Relaxed structures: P-3m1 Ta2C(0001) on F-43m BeS(110)

10 cells of Ta2C(0001) on 5 of BeS(110), with [14-50] along [1-11]; the film is strained by +4.9% and −4.3% in the plane and +0.2% along its normal. The learned potential PET-MAD placed the film on the substrate, for up to three pairs of terminations. DFT then relaxed up to 6 Å on each side of the interface, with the rest of the substrate held and the rest of the film rigid, and the same atoms of each slab alone.

The interface (55 Be, 30 C, 55 S and 60 Ta atoms), relaxed in r2SCAN+rVV10:
200
Lattice="-6.8798 4.8647 0 -3.4399 -9.7294 0 0 0 44.8" pbc="T T F"
S -5.162 -6.14 6.562
S -8.602 -1.275 6.562
S -5.162 -1.275 6.562
S -1.722 -1.275 6.562
S -5.162 3.59 6.562
Be -6.882 -5.204 7.053
Be -3.442 -5.204 7.053
Be -6.882 -0.339 7.053
Be -3.442 -0.339 7.053
Be -6.882 4.526 7.053
Be -5.158 -7.295 8.312
Be -8.598 -2.43 8.312
Be -5.158 -2.43 8.312
Be -1.718 -2.43 8.312
Be -5.158 2.434 8.312
S -3.438 -8.509 8.37
S -6.878 -3.645 8.37
S -3.438 -3.645 8.37
S -6.878 1.22 8.37
S -3.438 1.22 8.37
S -5.159 -6.088 10.068
Be -6.879 -4.868 10.099
Be -3.439 -4.868 10.099
S -8.599 -1.223 10.068
S -5.159 -1.223 10.068
S -1.72 -1.223 10.068
Be -6.879 -0.004 10.099
Be -3.439 -0.004 10.099
S -5.159 3.641 10.068
Be -6.879 4.861 10.099
S -3.44 -8.513 11.792
Be -5.16 -7.297 11.792
S -6.88 -3.648 11.792
S -3.44 -3.649 11.792
Be -8.6 -2.432 11.792
Be -5.16 -2.432 11.792
Be -1.72 -2.432 11.792
S -6.88 1.216 11.792
S -3.44 1.216 11.792
Be -5.16 2.432 11.792
S -5.16 -6.081 13.512
Be -6.88 -4.865 13.512
Be -3.44 -4.865 13.512
S -8.6 -1.216 13.512
S -5.16 -1.216 13.512
S -1.72 -1.216 13.512
Be -6.88 0 13.512
Be -3.44 0 13.512
Be 0 0 13.512
S -5.16 3.648 13.512
S -3.44 -8.513 15.232
Be -5.16 -7.297 15.232
S -6.88 -3.648 15.232
S -3.44 -3.649 15.232
Be -8.6 -2.432 15.232
Be -5.16 -2.432 15.232
Be -1.72 -2.432 15.232
S -6.88 1.216 15.232
S -3.44 1.216 15.232
Be -5.16 2.432 15.232
S -5.16 -6.081 16.952
Be -6.88 -4.865 16.952
Be -3.44 -4.865 16.952
S -8.6 -1.216 16.952
S -5.16 -1.216 16.952
S -1.72 -1.216 16.952
Be -6.88 0 16.952
Be -3.44 0 16.952
Be 0 0 16.952
S -5.16 3.649 16.952
S -3.44 -8.513 18.672
Be -5.16 -7.297 18.672
S -6.88 -3.648 18.672
S -3.44 -3.649 18.672
Be -8.6 -2.432 18.672
Be -5.16 -2.432 18.672
Be -1.72 -2.432 18.672
S -6.88 1.216 18.672
S -3.44 1.216 18.672
Be -5.16 2.432 18.672
S -5.162 -6.065 20.321
Be -10.261 -4.88 20.404
Be -6.898 -4.861 20.39
Be -3.465 -4.83 20.402
S -8.629 -1.176 20.372
S -5.187 -1.196 20.395
S -1.702 -1.194 20.381
Be -6.916 -0.006 20.363
Be -3.436 -0.04 20.362
S -5.138 3.604 20.454
Be -5.143 -7.384 21.923
S -6.959 1.235 22.041
S -3.349 -8.482 22.11
S -6.938 -3.595 22.061
S -3.483 -3.582 22.112
Be -5.212 -2.421 22.099
Be -1.752 -2.363 22.094
Be -8.582 -2.329 22.084
S -3.389 1.106 22.084
Be -5.144 2.274 22.13
S -5.332 -6.111 23.451
Be -6.774 -4.704 23.85
Be -4.233 -4.484 23.876
Be -7.477 0.653 23.923
Be -9.73 -4.139 24.049
S -1.643 -1.246 24.012
S -8.525 -1.095 23.979
Be -2.868 0.483 24.009
S -5.226 -1.74 24.124
S -5.23 2.751 24.18
Ta -5.082 -6.344 25.904
Ta -5.72 -3.439 25.93
Ta -3.428 -1.462 25.877
Ta -6.54 -0.576 25.904
Ta -7.151 2.382 25.855
Ta -8.237 -5.346 25.954
Ta -2.677 -4.461 25.951
Ta -8.916 -2.524 25.962
Ta -1.024 0.424 25.971
Ta -4.103 1.437 25.998
C -6.905 -6.657 27.147
C -2.138 -2.782 27.128
C -3.862 -7.647 27.185
C -4.514 -4.742 27.2
C -7.6 -3.732 27.191
C -5.224 -1.804 27.207
C -8.317 -0.853 27.191
C -2.834 0.116 27.212
C -5.928 1.087 27.163
C -6.607 4.029 27.186
Ta -5.676 -7.956 28.414
Ta -3.265 -6.011 28.426
Ta -6.361 -5.039 28.407
Ta -9.469 -4.069 28.432
Ta -3.941 -3.088 28.406
Ta -7.04 -2.111 28.421
Ta -1.549 -1.157 28.411
Ta -4.651 -0.164 28.426
Ta -7.733 0.816 28.395
Ta -5.341 2.753 28.411
Ta -5.022 -6.28 30.849
Ta -8.117 -5.307 30.849
Ta -2.614 -4.334 30.849
Ta -5.71 -3.361 30.849
Ta -8.806 -2.388 30.849
Ta -3.302 -1.415 30.849
Ta -6.398 -0.442 30.849
Ta -0.894 0.531 30.849
Ta -3.99 1.504 30.849
Ta -7.086 2.477 30.849
C -3.762 -7.573 32.105
C -6.858 -6.6 32.105
C -4.45 -4.654 32.105
C -7.546 -3.681 32.105
C -2.042 -2.708 32.105
C -5.138 -1.735 32.105
C -8.234 -0.762 32.105
C -2.73 0.211 32.105
C -5.826 1.184 32.105
C -6.514 4.102 32.105
Ta -5.596 -7.894 33.359
Ta -3.188 -5.948 33.359
Ta -6.284 -4.975 33.359
Ta -9.38 -4.002 33.359
Ta -3.876 -3.029 33.359
Ta -6.972 -2.056 33.359
Ta -1.468 -1.083 33.359
Ta -4.564 -0.11 33.359
Ta -7.66 0.863 33.359
Ta -5.252 2.809 33.359
Ta -5.006 -6.211 35.772
Ta -8.102 -5.238 35.772
Ta -2.598 -4.265 35.772
Ta -5.694 -3.292 35.772
Ta -8.79 -2.32 35.772
Ta -3.286 -1.347 35.772
Ta -6.382 -0.374 35.772
Ta -0.878 0.599 35.772
Ta -3.974 1.572 35.772
Ta -7.07 2.545 35.772
C -3.737 -7.499 37.02
C -6.833 -6.526 37.02
C -4.425 -4.58 37.02
C -7.521 -3.607 37.02
C -2.017 -2.634 37.02
C -5.113 -1.661 37.02
C -8.209 -0.688 37.02
C -2.705 0.285 37.02
C -5.801 1.258 37.02
C -6.489 4.177 37.02
Ta -5.578 -7.821 38.285
Ta -3.17 -5.875 38.285
Ta -6.266 -4.902 38.285
Ta -9.362 -3.929 38.285
Ta -3.858 -2.957 38.285
Ta -6.954 -1.984 38.285
Ta -1.45 -1.011 38.285
Ta -4.546 -0.038 38.285
Ta -7.642 0.935 38.285
Ta -5.234 2.881 38.285

The strained slab of P-3m1 Ta2C(0001) alone (30 C and 60 Ta atoms), relaxed in r2SCAN+rVV10:
90
Lattice="-6.8798 4.8647 0 -3.4399 -9.7294 0 0 0 25.6" pbc="T T F"
Ta -5.209 -6.391 6.635
Ta -8.305 -5.419 6.635
Ta -2.802 -4.446 6.635
Ta -5.897 -3.473 6.635
Ta -8.993 -2.5 6.635
Ta -3.49 -1.527 6.635
Ta -6.585 -0.554 6.635
Ta -1.081 0.419 6.635
Ta -4.177 1.392 6.635
Ta -7.273 2.365 6.635
C -3.944 -7.674 7.851
C -7.04 -6.701 7.851
C -4.632 -4.755 7.851
C -7.728 -3.782 7.851
C -2.224 -2.809 7.851
C -5.32 -1.836 7.851
C -8.416 -0.863 7.851
C -2.912 0.109 7.851
C -6.008 1.082 7.851
C -6.696 4.001 7.851
Ta -5.772 -7.986 9.096
Ta -3.364 -6.04 9.096
Ta -6.46 -5.067 9.096
Ta -9.556 -4.094 9.096
Ta -4.052 -3.121 9.096
Ta -7.148 -2.148 9.096
Ta -1.644 -1.175 9.096
Ta -4.74 -0.203 9.096
Ta -7.836 0.77 9.096
Ta -5.428 2.716 9.096
Ta -5.111 -6.274 11.544
Ta -8.207 -5.301 11.544
Ta -2.703 -4.328 11.544
Ta -5.799 -3.355 11.544
Ta -8.895 -2.382 11.544
Ta -3.391 -1.409 11.544
Ta -6.487 -0.437 11.544
Ta -0.983 0.536 11.544
Ta -4.079 1.509 11.544
Ta -7.175 2.482 11.544
C -3.852 -7.567 12.8
C -6.947 -6.595 12.8
C -4.539 -4.649 12.8
C -7.635 -3.676 12.8
C -2.131 -2.703 12.8
C -5.227 -1.73 12.8
C -8.323 -0.757 12.8
C -2.82 0.216 12.8
C -5.915 1.189 12.8
C -6.603 4.108 12.8
Ta -5.685 -7.888 14.054
Ta -3.277 -5.942 14.054
Ta -6.373 -4.97 14.054
Ta -9.469 -3.996 14.054
Ta -3.965 -3.024 14.054
Ta -7.061 -2.051 14.054
Ta -1.557 -1.078 14.054
Ta -4.653 -0.105 14.054
Ta -7.749 0.868 14.054
Ta -5.341 2.814 14.054
Ta -5.095 -6.206 16.467
Ta -8.191 -5.233 16.467
Ta -2.687 -4.26 16.467
Ta -5.783 -3.287 16.467
Ta -8.879 -2.314 16.467
Ta -3.375 -1.341 16.467
Ta -6.471 -0.368 16.467
Ta -0.967 0.605 16.467
Ta -4.063 1.578 16.467
Ta -7.159 2.551 16.467
C -3.826 -7.493 17.715
C -6.922 -6.52 17.715
C -4.514 -4.574 17.715
C -7.61 -3.601 17.715
C -2.106 -2.629 17.715
C -5.202 -1.656 17.715
C -8.298 -0.683 17.715
C -2.794 0.29 17.715
C -5.89 1.263 17.715
C -6.578 4.182 17.715
Ta -5.667 -7.816 18.98
Ta -3.26 -5.87 18.98
Ta -6.355 -4.897 18.98
Ta -9.451 -3.924 18.98
Ta -3.947 -2.951 18.98
Ta -7.043 -1.978 18.98
Ta -1.54 -1.005 18.98
Ta -4.635 -0.032 18.98
Ta -7.731 0.941 18.98
Ta -5.323 2.887 18.98
